Relaxed crystal structures

SiTeSe (Cc), relaxed in r2SCAN+rVV10:
{"group": "Cc", "cell": {"a": 8.544, "b": 8.733, "c": 6.245, "beta": 130.47}, "sites": [["Si", "4a", 0.9845, 0.8844, 0], ["Te", "4a", 0.3627, 0.8688, 0.2502], ["Se", "4a", 0.8751, 0.8892, 0.2522]]}
